Relaxed structures from a DFT study of CoCp2 adsorbed on TiN(111), with a full layer of O in the places of the next N, and H on one O in three

They can include metastable forms and reference structures, such as a clean host or a free molecule. Learned potentials proposed many of the starting structures, and made any amorphous part.

A slab (C10CoH14N36O24Ti48, net moment 0.8 μB), relaxed in r2SCAN+rVV10 with the first 48 atoms held:
133
Lattice="10.3475 0 0 -5.1737 8.9612 0 0 0 31" pbc="T T F"
O 1.725 0 5
O 6.898 0 5
O -0.862 1.494 5
O 4.311 1.494 5
O 1.725 2.987 5
O 6.898 2.987 5
O -0.862 4.481 5
O 4.311 4.481 5
O -3.449 5.974 5
O 1.725 5.974 5
O -0.862 7.468 5
O 4.311 7.468 5
Ti 3.449 0 5.95
Ti 8.623 0 5.95
Ti 0.862 1.494 5.95
Ti 6.036 1.494 5.95
Ti -1.725 2.987 5.95
Ti 3.449 2.987 5.95
Ti 0.862 4.481 5.95
Ti 6.036 4.481 5.95
Ti -1.725 5.974 5.95
Ti 3.449 5.974 5.95
Ti -4.311 7.468 5.95
Ti 0.862 7.468 5.95
N 0 0 7.17
N 5.174 0 7.17
N 2.587 1.494 7.17
N 7.761 1.494 7.17
N 0 2.987 7.17
N 5.174 2.987 7.17
N -2.587 4.481 7.17
N 2.587 4.481 7.17
N 0 5.974 7.17
N 5.174 5.974 7.17
N -2.587 7.468 7.17
N 2.587 7.468 7.17
Ti 1.725 0 8.389
Ti 6.898 0 8.389
Ti -0.862 1.494 8.389
Ti 4.311 1.494 8.389
Ti 1.725 2.987 8.389
Ti 6.898 2.987 8.389
Ti -0.862 4.481 8.389
Ti 4.311 4.481 8.389
Ti -3.449 5.974 8.389
Ti 1.725 5.974 8.389
Ti -0.862 7.468 8.389
Ti 4.311 7.468 8.389
N 0.861 1.497 9.615
N 6.034 1.498 9.617
N -1.72 2.988 9.615
N 3.454 2.988 9.616
N 0.861 4.478 9.613
N 6.034 4.477 9.615
N -1.727 5.978 9.616
N 3.448 5.978 9.617
N -4.307 7.468 9.616
N 0.866 7.469 9.616
N -1.727 8.958 9.615
N 3.447 8.958 9.614
Ti 5.174 -0.001 10.841
Ti 2.586 1.494 10.84
Ti 7.759 1.494 10.84
Ti 2.587 4.479 10.839
Ti 7.76 4.478 10.84
Ti -0.001 5.974 10.838
Ti 5.173 5.974 10.841
Ti -5.173 8.959 10.838
Ti 0.001 2.989 10.857
Ti 5.174 2.989 10.861
Ti -2.586 7.469 10.858
Ti 2.588 7.471 10.858
N -0.859 1.502 12.065
N 4.316 1.502 12.071
N 1.713 2.987 12.067
N 6.886 2.987 12.072
N -0.858 4.469 12.066
N 4.317 4.469 12.073
N -3.446 5.983 12.069
N 1.729 5.983 12.068
N -0.875 7.47 12.069
N 4.299 7.466 12.069
N -3.442 8.949 12.07
N 1.73 8.95 12.07
Ti 8.663 0.067 13.248
Ti 0.899 1.429 13.24
Ti 0.898 4.546 13.246
Ti -1.684 5.907 13.242
Ti 3.49 0.072 13.258
Ti 6.079 1.423 13.251
Ti 3.366 2.988 13.251
Ti 8.546 2.987 13.251
Ti 6.078 4.552 13.257
Ti 3.49 5.903 13.252
Ti 0.779 7.467 13.253
Ti 5.952 7.47 13.253
O 10.345 0 14.271
O 2.581 1.49 14.283
O 7.763 1.489 14.283
O -2.585 4.48 14.283
O 2.581 4.479 14.283
O -0.001 5.969 14.271
O 5.173 5.972 14.277
O -0.002 8.958 14.277
O 0 2.984 14.384
O 5.172 2.984 14.386
O -2.589 7.464 14.387
O 2.585 7.465 14.387
H 5.168 2.979 15.348
H -2.588 7.451 15.35
H 2.584 7.467 15.35
H 0.009 2.981 15.353
H 9.009 1.246 16.243
H -1.336 4.72 16.24
H 1.362 1.236 16.311
H 1.364 4.731 16.312
C -0.716 1.26 17.128
C -0.715 4.707 17.126
C 0.696 1.255 17.163
C 0.696 4.712 17.163
Co -0.034 2.984 18.102
C 1.095 1.333 18.54
C 9.16 1.332 18.483
C -1.188 4.636 18.481
C 1.095 4.635 18.54
H 8.124 1.375 18.782
H -2.225 4.593 18.778
H 2.115 1.375 18.892
H 2.114 4.594 18.894
C -0.068 1.301 19.357
C -0.07 4.667 19.356
H -0.095 1.353 20.434
H -0.098 4.616 20.433

A slab (C10CoH14N36O24Ti48, net moment 0.8 μB), relaxed in r2SCAN+rVV10 with the first 48 atoms held:
133
Lattice="10.3475 0 0 -5.1737 8.9612 0 0 0 31" pbc="T T F"
O 1.725 0 5
O 6.898 0 5
O -0.862 1.494 5
O 4.311 1.494 5
O 1.725 2.987 5
O 6.898 2.987 5
O -0.862 4.481 5
O 4.311 4.481 5
O -3.449 5.974 5
O 1.725 5.974 5
O -0.862 7.468 5
O 4.311 7.468 5
Ti 3.449 0 5.95
Ti 8.623 0 5.95
Ti 0.862 1.494 5.95
Ti 6.036 1.494 5.95
Ti -1.725 2.987 5.95
Ti 3.449 2.987 5.95
Ti 0.862 4.481 5.95
Ti 6.036 4.481 5.95
Ti -1.725 5.974 5.95
Ti 3.449 5.974 5.95
Ti -4.311 7.468 5.95
Ti 0.862 7.468 5.95
N 0 0 7.17
N 5.174 0 7.17
N 2.587 1.494 7.17
N 7.761 1.494 7.17
N 0 2.987 7.17
N 5.174 2.987 7.17
N -2.587 4.481 7.17
N 2.587 4.481 7.17
N 0 5.974 7.17
N 5.174 5.974 7.17
N -2.587 7.468 7.17
N 2.587 7.468 7.17
Ti 1.725 0 8.389
Ti 6.898 0 8.389
Ti -0.862 1.494 8.389
Ti 4.311 1.494 8.389
Ti 1.725 2.987 8.389
Ti 6.898 2.987 8.389
Ti -0.862 4.481 8.389
Ti 4.311 4.481 8.389
Ti -3.449 5.974 8.389
Ti 1.725 5.974 8.389
Ti -0.862 7.468 8.389
Ti 4.311 7.468 8.389
N 0.86 1.497 9.616
N 6.034 1.498 9.617
N -1.72 2.987 9.616
N 3.453 2.988 9.616
N 0.86 4.477 9.615
N 6.034 4.478 9.614
N -1.726 5.978 9.615
N 3.447 5.979 9.617
N -4.307 7.468 9.615
N 0.867 7.468 9.616
N -1.726 8.958 9.613
N 3.447 8.957 9.615
Ti 2.586 1.494 10.838
Ti 7.76 1.493 10.841
Ti -2.586 4.479 10.838
Ti 2.587 4.48 10.841
Ti -0.001 5.974 10.839
Ti 5.173 5.975 10.84
Ti 0.001 8.96 10.839
Ti 5.174 8.959 10.84
Ti 0.001 2.989 10.858
Ti 5.175 2.99 10.858
Ti -2.585 7.47 10.857
Ti 2.587 7.47 10.861
N -0.859 1.502 12.069
N 4.316 1.503 12.068
N 1.712 2.989 12.069
N 6.886 2.985 12.069
N -0.856 4.469 12.07
N 4.316 4.469 12.07
N -3.446 5.983 12.065
N 1.729 5.983 12.071
N -0.874 7.468 12.067
N 4.299 7.468 12.073
N -3.445 8.95 12.066
N 1.731 8.95 12.072
Ti 3.485 0.065 13.246
Ti 0.903 1.427 13.242
Ti 6.076 4.548 13.248
Ti -1.689 5.91 13.24
Ti 8.665 0.071 13.257
Ti 6.077 1.422 13.252
Ti 3.365 2.986 13.253
Ti 8.539 2.989 13.253
Ti 0.903 4.553 13.258
Ti 3.492 5.903 13.251
Ti 0.779 7.469 13.251
Ti 5.959 7.468 13.251
O 0.002 -0.001 14.283
O 2.585 1.488 14.272
O 7.76 1.491 14.277
O 2.585 4.478 14.277
O 7.759 4.48 14.271
O -0.005 5.971 14.282
O 5.177 5.969 14.283
O -0.006 8.96 14.283
O -0.002 2.984 14.387
O 5.172 2.985 14.387
O -2.586 7.465 14.383
O 2.585 7.465 14.386
H -0.004 2.972 15.35
H 5.172 2.987 15.35
H 2.581 7.46 15.347
H -2.577 7.463 15.353
H 1.222 0.213 16.249
H 3.921 0.277 16.311
H -1.193 5.743 16.297
H 6.454 5.702 16.254
C 1.846 0.21 17.132
C -3.264 5.726 17.133
C 3.257 0.244 17.165
C -1.852 5.749 17.155
Co -2.608 7.46 18.103
C 1.38 0.126 18.489
C 3.662 0.171 18.541
C -1.44 5.831 18.528
C 6.625 5.784 18.493
H 0.345 0.062 18.79
H 5.59 5.804 18.802
H 4.683 0.15 18.89
H -0.418 5.893 18.87
C 2.5 0.179 19.36
C -2.595 5.774 19.356
H 2.476 0.126 20.437
H -2.613 5.822 20.433

A slab (C10CoH14N36O24Ti48, net moment 0.7 μB), relaxed in rev-vdW-DF2 with the first 48 atoms held:
133
Lattice="10.362 0 0 -5.181 8.9737 0 0 0 31.0434" pbc="T T F"
O 1.727 0 5.007
O 6.908 0 5.007
O -0.863 1.496 5.007
O 4.317 1.496 5.007
O 1.727 2.991 5.007
O 6.908 2.991 5.007
O -0.863 4.487 5.007
O 4.317 4.487 5.007
O -3.454 5.982 5.007
O 1.727 5.982 5.007
O -0.863 7.479 5.007
O 4.317 7.479 5.007
Ti 3.454 0 5.958
Ti 8.635 0 5.958
Ti 0.863 1.496 5.958
Ti 6.045 1.496 5.958
Ti -1.727 2.991 5.958
Ti 3.454 2.991 5.958
Ti 0.863 4.487 5.958
Ti 6.045 4.487 5.958
Ti -1.727 5.982 5.958
Ti 3.454 5.982 5.958
Ti -4.317 7.479 5.958
Ti 0.863 7.479 5.958
N 0 0 7.18
N 5.181 0 7.18
N 2.591 1.496 7.18
N 7.772 1.496 7.18
N 0 2.991 7.18
N 5.181 2.991 7.18
N -2.591 4.487 7.18
N 2.591 4.487 7.18
N 0 5.982 7.18
N 5.181 5.982 7.18
N -2.591 7.479 7.18
N 2.591 7.479 7.18
Ti 1.727 0 8.401
Ti 6.908 0 8.401
Ti -0.863 1.496 8.401
Ti 4.317 1.496 8.401
Ti 1.727 2.991 8.401
Ti 6.908 2.991 8.401
Ti -0.863 4.487 8.401
Ti 4.317 4.487 8.401
Ti -3.454 5.982 8.401
Ti 1.727 5.982 8.401
Ti -0.863 7.479 8.401
Ti 4.317 7.479 8.401
N 0.862 1.499 9.629
N 6.043 1.5 9.63
N -1.723 2.992 9.629
N 3.458 2.993 9.63
N 0.862 4.484 9.627
N 6.042 4.484 9.628
N -1.728 5.987 9.629
N 3.453 5.988 9.63
N -4.313 7.479 9.63
N 0.869 7.48 9.63
N -1.728 8.971 9.628
N 3.452 8.97 9.628
Ti 0 0 10.855
Ti 5.181 0 10.857
Ti 2.59 1.495 10.853
Ti 7.771 1.495 10.855
Ti 0.001 2.994 10.872
Ti 5.182 2.995 10.873
Ti -2.591 4.487 10.852
Ti 2.59 4.489 10.854
Ti 0.001 5.984 10.854
Ti 5.18 5.984 10.856
Ti -2.589 7.481 10.874
Ti 2.592 7.482 10.877
N -0.859 1.504 12.08
N 4.324 1.504 12.083
N 1.716 2.994 12.08
N 6.894 2.993 12.084
N -0.856 4.479 12.079
N 4.325 4.478 12.085
N -3.451 5.993 12.083
N 1.732 5.993 12.085
N -0.875 7.481 12.085
N 4.305 7.48 12.088
N -3.446 8.963 12.085
N 1.734 8.964 12.088
Ti 3.495 0.075 13.276
Ti 8.678 0.075 13.276
Ti 0.902 1.432 13.255
Ti 6.088 1.427 13.27
Ti 3.376 2.991 13.257
Ti 8.56 2.993 13.254
Ti 0.903 4.556 13.268
Ti 6.088 4.561 13.276
Ti -1.689 5.915 13.255
Ti 3.494 5.912 13.268
Ti 0.781 7.478 13.268
Ti 5.963 7.481 13.27
O 0.003 0.005 14.315
O 2.587 1.497 14.302
O 7.773 1.501 14.314
O -2.589 4.485 14.3
O 2.588 4.481 14.312
O -0.005 5.977 14.311
O 5.18 5.98 14.307
O -0.002 8.973 14.307
O -0.003 2.99 14.404
O 5.178 2.99 14.412
O -2.591 7.475 14.412
O 2.589 7.477 14.412
H -0.012 2.981 15.382
H 5.165 2.985 15.384
H -2.589 7.462 15.384
H 2.588 7.475 15.384
H -0.801 5.094 16.239
H 2.189 3.396 16.257
H 0.873 1.022 16.401
H 8.185 2.755 16.389
C 1.19 1.638 17.242
C 1.88 2.88 17.167
C -1.816 3.348 17.229
C -1.097 4.573 17.15
Co 0.061 3.157 18.159
C 2.081 3.357 18.511
C -0.798 4.998 18.492
C 0.941 1.364 18.629
C 8.429 3.005 18.619
H 2.567 4.291 18.781
H -0.243 5.895 18.759
H 0.405 0.5 19.017
H 7.955 2.107 19.009
C 1.543 2.397 19.416
C -1.358 4.056 19.401
H 1.525 2.472 20.5
H -1.291 4.088 20.486

A slab (C10CoH14N36O24Ti48, net moment 0.8 μB), relaxed in vdW-DF2 with the first 48 atoms held:
133
Lattice="10.6041 0 0 -5.3021 9.1834 0 0 0 31.7688" pbc="T T F"
O 1.768 0 5.124
O 7.069 0 5.124
O -0.883 1.531 5.124
O 4.418 1.531 5.124
O 1.768 3.061 5.124
O 7.069 3.061 5.124
O -0.883 4.592 5.124
O 4.418 4.592 5.124
O -3.535 6.122 5.124
O 1.768 6.122 5.124
O -0.883 7.653 5.124
O 4.418 7.653 5.124
Ti 3.534 0 6.098
Ti 8.837 0 6.098
Ti 0.883 1.531 6.098
Ti 6.186 1.531 6.098
Ti -1.768 3.061 6.098
Ti 3.534 3.061 6.098
Ti 0.883 4.592 6.098
Ti 6.186 4.592 6.098
Ti -1.768 6.122 6.098
Ti 3.534 6.122 6.098
Ti -4.418 7.653 6.098
Ti 0.883 7.653 6.098
N 0 0 7.348
N 5.302 0 7.348
N 2.651 1.531 7.348
N 7.953 1.531 7.348
N 0 3.061 7.348
N 5.302 3.061 7.348
N -2.651 4.592 7.348
N 2.651 4.592 7.348
N 0 6.122 7.348
N 5.302 6.122 7.348
N -2.651 7.653 7.348
N 2.651 7.653 7.348
Ti 1.768 0 8.597
Ti 7.069 0 8.597
Ti -0.883 1.531 8.597
Ti 4.418 1.531 8.597
Ti 1.768 3.061 8.597
Ti 7.069 3.061 8.597
Ti -0.883 4.592 8.597
Ti 4.418 4.592 8.597
Ti -3.535 6.122 8.597
Ti 1.768 6.122 8.597
Ti -0.883 7.653 8.597
Ti 4.418 7.653 8.597
N 0.881 4.588 9.85
N 0.882 1.534 9.851
N 6.183 1.535 9.853
N -1.763 3.062 9.852
N 3.539 3.062 9.853
N 6.182 4.588 9.851
N -1.769 6.127 9.853
N 3.533 6.127 9.854
N -4.414 7.653 9.853
N 0.889 7.654 9.854
N -1.769 9.179 9.851
N 3.532 9.178 9.851
Ti 2.651 1.528 11.096
Ti 7.952 1.528 11.098
Ti 0.001 3.064 11.131
Ti 5.304 3.064 11.134
Ti 2.65 4.592 11.099
Ti 7.951 4.59 11.096
Ti 0 6.121 11.099
Ti 5.3 6.121 11.101
Ti -2.649 7.656 11.134
Ti 2.652 7.655 11.138
Ti 0 9.182 11.101
Ti 5.301 9.182 11.098
N -0.881 1.535 12.361
N 4.423 1.536 12.365
N 1.757 3.063 12.362
N 7.056 3.061 12.365
N -0.877 4.584 12.362
N 4.424 4.583 12.368
N -3.533 6.129 12.365
N 1.771 6.129 12.369
N -0.894 7.654 12.368
N 4.407 7.653 12.37
N -3.529 9.172 12.365
N 1.773 9.174 12.37
Ti 3.582 0.086 13.59
Ti 8.886 0.085 13.588
Ti 6.235 1.448 13.581
Ti 0.929 1.454 13.563
Ti 3.443 3.061 13.57
Ti 8.747 3.062 13.563
Ti 0.93 4.673 13.587
Ti 6.236 4.676 13.59
Ti -1.722 6.043 13.57
Ti 3.581 6.038 13.582
Ti 0.788 7.651 13.582
Ti 6.09 7.654 13.581
O 0.001 0.002 14.62
O 2.647 1.529 14.609
O 7.954 1.533 14.62
O 2.647 4.582 14.622
O 7.954 4.587 14.609
O -0.006 6.114 14.622
O 5.301 6.119 14.616
O -0.003 9.181 14.616
O -0.003 3.055 14.712
O 5.3 3.059 14.726
O -2.652 7.65 14.726
O 2.65 7.65 14.726
H -0.012 3.04 15.685
H 5.291 3.056 15.696
H -2.65 7.641 15.696
H 2.645 7.644 15.696
H 2.194 3.173 16.744
H -1.004 5.012 16.75
H 0.83 0.836 16.779
H 8.268 2.657 16.784
C 1.141 1.412 17.638
C 1.853 2.642 17.619
C 8.612 3.214 17.643
C -1.289 4.448 17.625
Co -0.062 2.942 18.596
C 0.871 1.083 19.018
C 8.467 2.811 19.023
C 2.021 3.075 18.986
C -0.995 4.808 18.991
H 2.515 3.982 19.297
H -0.46 5.69 19.304
H 0.336 0.21 19.358
H 7.983 1.909 19.363
C 1.472 2.077 19.85
C -1.578 3.829 19.856
H 1.446 2.11 20.927
H -1.534 3.821 20.933
